Relaxed point defects in Cd4TeSe3 (Pmm2)

Each is one defect in a periodic cell, named by the atoms that it adds and removes. Nearby atoms may have rearranged, and its site needn't be the most stable one. Unless it was free, the lattice is the bulk crystal's, which may come from another functional.

Cd in place of one Te atom (Cd25Se18Te5, charge +4), relaxed in r2SCAN+rVV10:
48
Lattice="0 8.7857 -6.1869 0 8.7857 6.1869 13.1736 0 0" pbc="T T T"
Te 10.967 8.776 -4.6
Te 6.497 8.788 -4.459
Cd 10.837 6.318 -2.975
Cd 6.643 6.443 -2.952
Cd 6.643 11.137 -2.966
Cd 10.84 11.24 -2.973
Cd 13.01 8.789 -2.756
Cd 2.304 5.98 -2.576
Cd 2.288 11.605 -2.559
Se 0.064 2.34 -1.511
Se 0.07 15.227 -1.506
Se 4.4 2.34 -1.428
Se 8.813 2.281 -1.406
Se 4.492 6.532 -1.401
Se 13.172 6.534 -1.431
Se 8.786 6.551 -1.427
Se 8.781 11.027 -1.433
Se 13.166 11.028 -1.408
Se 4.495 11.061 -1.41
Se 4.41 15.249 -1.424
Se 8.813 15.296 -1.398
Cd 4.514 8.8 -0.069
Cd 8.757 8.79 -0.057
Cd 8.767 4.418 0.123
Cd 8.756 13.154 0.125
Cd 4.551 4.41 0.209
Cd 4.55 13.175 0.21
Cd 0.012 4.193 0.334
Cd 0.044 8.758 0.326
Cd 0 13.374 0.341
Se 2.272 4.391 1.594
Se 10.967 4.463 1.6
Se 10.956 13.093 1.602
Se 2.27 13.18 1.591
Se 6.674 4.436 1.685
Te 2.369 8.786 1.681
Te 6.629 8.79 1.705
Te 10.902 8.772 1.719
Se 6.668 13.149 1.693
Cd 2.288 6.497 3.211
Cd 2.28 11.074 3.206
Cd 6.633 6.505 3.274
Cd 10.961 6.474 3.281
Cd 6.626 11.073 3.275
Cd 10.959 11.07 3.27
Cd 12.793 8.785 5.641
Cd 4.743 8.796 5.796
Cd 8.509 8.791 5.999

Cd in place of one Te atom (Cd25Se18Te5, charge -2), relaxed in r2SCAN+rVV10:
48
Lattice="0 8.7857 -6.1869 0 8.7857 6.1869 13.1736 0 0" pbc="T T T"
Cd 8.787 8.774 -6.022
Te 6.254 8.754 -4.723
Te 11.317 8.817 -4.721
Cd 2.203 8.747 -4.193
Cd 6.565 6.592 -2.965
Cd 11.06 6.642 -2.959
Cd 6.515 10.922 -2.962
Cd 10.984 10.971 -2.962
Cd 2.375 6.558 -2.752
Cd 2.023 10.97 -2.791
Se 4.387 2.281 -1.459
Se 13.142 2.401 -1.531
Se 8.81 6.571 -1.497
Se 8.752 11.005 -1.487
Se 4.413 15.189 -1.5
Se 0.006 6.505 -1.355
Se 4.376 11.067 -1.384
Se 0.002 15.318 -1.422
Se 8.778 15.334 -1.358
Se 8.785 2.233 -1.341
Se 13.017 11.129 -1.262
Se 4.564 6.445 -1.227
Cd 4.396 8.803 -0.015
Cd 8.779 8.783 -0.044
Cd 13.172 8.786 -0.02
Cd 8.796 4.449 0.133
Cd 8.771 13.134 0.136
Cd 13.148 4.391 0.231
Cd 4.416 13.167 0.226
Cd 4.411 4.289 0.292
Cd 13.145 13.269 0.285
Se 2.171 4.281 1.682
Se 6.662 4.322 1.705
Se 10.938 4.378 1.706
Te 2.195 8.774 1.717
Te 6.612 8.792 1.722
Te 10.953 8.771 1.715
Se 6.627 13.19 1.704
Se 10.9 13.241 1.712
Se 2.215 13.287 1.676
Cd 2.179 6.382 3.219
Cd 2.202 11.175 3.187
Cd 6.627 6.449 3.268
Cd 10.968 6.472 3.328
Cd 6.617 11.096 3.324
Cd 10.911 11.105 3.263
Cd 3.656 8.698 5.817
Cd 0.746 8.927 5.828

Cd in place of one Te atom (Cd25Se18Te5, charge -4), relaxed in r2SCAN+rVV10:
48
Lattice="0 8.7857 -6.1869 0 8.7857 6.1869 13.1736 0 0" pbc="T T T"
Cd 8.702 8.729 -6.034
Cd 3.352 9.055 -5.551
Te 6.256 8.798 -4.666
Te 11.156 8.779 -4.66
Cd 0.998 8.935 -3.789
Cd 2.929 10.814 -3.337
Cd 2.24 6.718 -3.035
Cd 6.639 10.973 -2.961
Cd 6.61 6.644 -2.95
Cd 11.067 6.568 -2.909
Cd 11.038 10.933 -2.853
Se 13.109 2.27 -1.465
Se 0.161 11.02 -1.54
Se 13.108 15.154 -1.512
Se 8.744 2.211 -1.398
Se 8.8 6.537 -1.432
Se 4.432 6.556 -1.415
Se 8.808 11.007 -1.4
Se 8.729 15.314 -1.449
Se 4.366 2.222 -1.347
Se 13.143 6.351 -1.267
Se 4.589 11.136 -1.252
Se 4.331 15.536 -1.213
Cd 0.032 8.761 -0.158
Cd 4.386 8.797 0.002
Cd 8.753 8.756 0.023
Cd 4.342 4.409 0.129
Cd 8.711 4.371 0.152
Cd 0.003 13.052 0.159
Cd 8.762 13.201 0.151
Cd 4.377 13.335 0.216
Cd 13.142 4.246 0.317
Se 10.868 4.269 1.708
Se 2.224 4.432 1.715
Se 6.544 4.388 1.695
Te 2.159 8.805 1.706
Te 11.017 8.788 1.67
Se 2.186 13.226 1.696
Se 6.608 13.238 1.714
Se 10.947 13.217 1.658
Te 6.576 8.765 1.776
Cd 10.915 6.435 3.226
Cd 2.264 6.482 3.347
Cd 6.513 11.136 3.332
Cd 10.923 11.128 3.273
Cd 2.211 11.154 3.312
Cd 6.41 6.426 3.404
Cd 0.764 8.658 5.832

Cd in place of one Te atom (Cd25Se18Te5, charge +1, atomic moments summing to 0.4 μB), relaxed in r2SCAN+rVV10:
48
Lattice="0 8.7857 -6.1869 0 8.7857 6.1869 13.1736 0 0" pbc="T T T"
Cd 8.771 8.785 -6.152
Cd 2.133 8.783 -4.368
Te 6.531 8.79 -4.424
Te 11.011 8.794 -4.432
Cd 2.139 11.192 -2.952
Cd 2.208 6.342 -2.936
Cd 6.582 6.446 -2.872
Cd 10.957 6.452 -2.873
Cd 6.55 11.133 -2.872
Cd 10.945 11.134 -2.871
Se 0.002 2.306 -1.372
Se 8.755 2.259 -1.351
Se 0.018 6.541 -1.443
Se 4.364 6.541 -1.421
Se 8.769 6.533 -1.386
Se 8.75 11.049 -1.399
Se 4.332 11.057 -1.436
Se 13.148 11.053 -1.41
Se 4.349 15.263 -1.376
Se 13.171 15.263 -1.375
Se 4.329 2.284 -1.338
Se 8.761 15.309 -1.345
Cd 4.368 8.809 -0.035
Cd 8.755 8.794 0.002
Cd 13.136 8.788 -0.029
Cd 8.763 4.41 0.211
Cd 4.391 4.453 0.231
Cd 13.138 4.458 0.216
Cd 4.393 13.125 0.228
Cd 13.115 13.127 0.236
Cd 8.747 13.154 0.22
Se 6.576 4.424 1.703
Se 10.955 4.419 1.696
Se 2.173 4.491 1.652
Te 2.165 8.786 1.672
Te 6.544 8.79 1.713
Te 10.961 8.783 1.719
Se 2.17 13.08 1.651
Se 6.564 13.144 1.722
Se 10.936 13.157 1.715
Cd 2.173 6.54 3.289
Cd 6.582 6.506 3.324
Cd 10.936 6.495 3.319
Cd 2.179 11.029 3.292
Cd 6.557 11.057 3.343
Cd 10.935 11.068 3.322
Cd 4.575 8.757 6.019
Cd 12.926 8.783 5.966

Cd in place of one Te atom (Cd25Se18Te5, charge +3, atomic moments summing to 0.5 μB), relaxed in r2SCAN+rVV10:
48
Lattice="0 8.7857 -6.1869 0 8.7857 6.1869 13.1736 0 0" pbc="T T T"
Te 6.543 8.78 -4.46
Te 11.057 8.785 -4.482
Cd 0.529 8.797 -3.19
Cd 6.608 6.433 -2.937
Cd 10.866 6.381 -2.922
Cd 6.607 11.129 -2.948
Cd 10.872 11.191 -2.921
Cd 2.253 6.164 -2.671
Cd 2.237 11.374 -2.684
Se 0.054 2.341 -1.462
Se 0.055 15.245 -1.464
Se 4.386 2.325 -1.428
Se 8.807 2.271 -1.381
Se 4.445 6.538 -1.397
Se 8.756 6.54 -1.41
Se 13.129 6.579 -1.427
Se 4.444 11.041 -1.413
Se 8.754 11.038 -1.42
Se 13.116 11.013 -1.403
Se 4.391 15.251 -1.43
Se 8.808 15.304 -1.372
Cd 4.459 8.795 -0.025
Cd 8.75 8.792 -0.039
Cd 4.482 4.408 0.214
Cd 8.779 4.412 0.16
Cd 13.161 4.356 0.249
Cd 13.135 8.789 0.165
Cd 4.472 13.163 0.205
Cd 8.77 13.155 0.161
Cd 13.155 13.241 0.257
Se 2.225 4.36 1.618
Se 10.97 4.439 1.644
Se 10.962 13.134 1.647
Se 2.224 13.199 1.623
Se 6.634 4.426 1.679
Te 2.257 8.782 1.661
Te 6.6 8.786 1.719
Te 10.9 8.781 1.732
Se 6.623 13.146 1.678
Cd 2.249 6.485 3.21
Cd 2.246 11.07 3.213
Cd 6.635 6.491 3.289
Cd 10.959 6.481 3.295
Cd 6.628 11.079 3.288
Cd 10.962 11.081 3.288
Cd 12.865 8.792 5.744
Cd 4.782 8.787 5.801
Cd 8.685 8.79 6.113

Cd in place of one Te atom (Cd25Se18Te5, charge -1, atomic moments summing to 0.5 μB), relaxed in r2SCAN+rVV10:
48
Lattice="0 8.7857 -6.1869 0 8.7857 6.1869 13.1736 0 0" pbc="T T T"
Cd 8.784 8.778 -6.037
Te 6.237 8.768 -4.727
Te 11.328 8.804 -4.73
Cd 2.196 8.765 -4.176
Cd 6.57 6.602 -2.98
Cd 11.027 6.63 -2.984
Cd 6.542 10.937 -2.981
Cd 10.98 10.967 -2.983
Cd 2.268 6.538 -2.666
Cd 2.119 10.999 -2.689
Se 4.393 2.308 -1.478
Se 13.169 2.365 -1.517
Se 8.799 6.57 -1.5
Se 8.763 11.006 -1.494
Se 4.399 15.213 -1.495
Se 13.17 15.273 -1.455
Se 8.784 15.331 -1.353
Se 8.781 2.238 -1.34
Se 4.52 6.466 -1.271
Se 13.123 6.507 -1.326
Se 4.436 11.071 -1.343
Se 13.044 11.114 -1.29
Cd 4.393 8.79 0.005
Cd 8.781 8.784 -0.048
Cd 13.172 8.8 0.003
Cd 8.792 4.451 0.132
Cd 8.774 13.129 0.133
Cd 13.149 4.364 0.236
Cd 4.422 13.198 0.239
Cd 4.424 4.307 0.273
Cd 13.136 13.254 0.274
Se 2.187 4.23 1.682
Se 6.652 4.347 1.703
Se 10.937 4.375 1.696
Te 2.195 8.773 1.731
Te 6.615 8.784 1.716
Te 10.948 8.782 1.713
Se 6.63 13.194 1.702
Se 10.91 13.218 1.71
Se 2.204 13.337 1.681
Cd 2.183 6.354 3.211
Cd 2.211 11.199 3.185
Cd 6.631 6.464 3.285
Cd 10.95 6.477 3.304
Cd 6.629 11.089 3.305
Cd 10.921 11.095 3.287
Cd 3.656 8.746 5.793
Cd 0.742 8.847 5.79

One interstitial Cd atom (Cd49Se36Te12, charge +2), relaxed in r2SCAN+rVV10:
97
Lattice="0 8.7857 -12.3738 0 -8.7857 -12.3738 -13.1736 8.7857 0" pbc="T T T"
Se -6.595 4.414 -23.083
Cd -6.574 2.295 -21.506
Cd -2.214 2.295 -21.505
Cd -10.971 6.48 -21.484
Cd -6.603 6.476 -21.436
Se -0.019 -2.314 -20.009
Se -4.394 2.29 -19.985
Se -0.019 2.313 -20.009
Se -8.804 6.518 -19.967
Cd -12.962 8.785 -18.829
Cd -4.393 -0.002 -18.714
Cd -8.792 8.786 -18.602
Cd -13.16 4.375 -18.372
Cd -8.802 4.41 -18.371
Cd -4.394 4.41 -18.383
Cd -13.16 13.195 -18.371
Te -6.706 -0.002 -16.94
Te -2.08 0.002 -16.937
Se -10.981 4.392 -16.886
Se -6.59 4.422 -16.908
Se -2.198 4.423 -16.908
Te -10.994 8.786 -16.876
Te -6.588 8.784 -16.897
Cd -2.061 -2.39 -15.288
Cd -4.395 0 -15.342
Cd -11.004 2.304 -15.289
Cd -6.727 2.39 -15.287
Cd -2.063 2.394 -15.284
Cd -10.958 6.481 -15.292
Cd -6.601 6.51 -15.289
Cd -2.19 6.513 -15.29
Cd -10.957 11.091 -15.291
Cd -6.6 11.058 -15.29
Se -0.01 -6.521 -13.793
Se -4.396 -2.236 -13.803
Se -4.395 2.232 -13.799
Se -8.835 2.275 -13.753
Se -13.127 6.51 -13.754
Se -8.78 6.52 -13.792
Se -4.395 6.51 -13.816
Se -0.011 6.522 -13.793
Se -8.779 11.049 -13.793
Se -13.126 11.063 -13.754
Cd -8.837 -0.002 -12.411
Cd -13.125 8.787 -12.411
Cd -8.78 8.785 -12.427
Cd -4.394 8.785 -12.442
Cd -13.165 4.361 -12.182
Cd -8.798 4.424 -12.181
Cd -8.797 13.145 -12.18
Cd -13.164 13.211 -12.182
Cd -4.393 -4.497 -12.131
Cd -4.395 -0.005 -12.145
Cd -4.394 4.495 -12.129
Se -2.193 -4.372 -10.709
Te -11.017 -0.001 -10.68
Se -10.982 4.392 -10.704
Se -6.596 4.37 -10.708
Se -2.192 4.37 -10.709
Te -10.946 8.786 -10.678
Te -6.58 8.785 -10.712
Te -2.21 8.785 -10.712
Se -10.981 13.179 -10.704
Te -6.675 -0.002 -10.639
Te -2.113 -0.002 -10.64
Cd -2.185 -2.31 -9.063
Cd -10.972 2.305 -9.111
Cd -6.602 2.308 -9.062
Cd -2.185 2.308 -9.063
Cd -10.989 6.479 -9.111
Cd -6.575 6.49 -9.132
Cd -2.214 6.489 -9.132
Cd -10.989 11.093 -9.11
Se -4.393 -2.269 -7.609
Se -8.804 2.266 -7.594
Se -4.394 2.265 -7.609
Se -13.157 6.518 -7.593
Se -8.769 6.472 -7.635
Se -4.394 6.492 -7.612
Se -13.158 11.053 -7.593
Se -8.769 11.1 -7.636
Cd -9 8.786 -6.457
Cd -4.394 -0.002 -6.242
Cd -13.17 8.785 -6.228
Cd -8.803 4.375 -5.999
Cd -4.395 4.372 -6.01
Te -2.201 0.001 -4.524
Se -10.981 4.393 -4.512
Se -6.591 4.36 -4.536
Se -2.198 4.365 -4.536
Te -10.967 8.785 -4.502
Cd -2.188 2.276 -2.918
Cd -6.729 6.392 -2.915
Cd -11.006 6.481 -2.915
Se -4.393 2.275 -1.443
Se -8.836 6.507 -1.379
Cd -0.009 0.001 -0.054
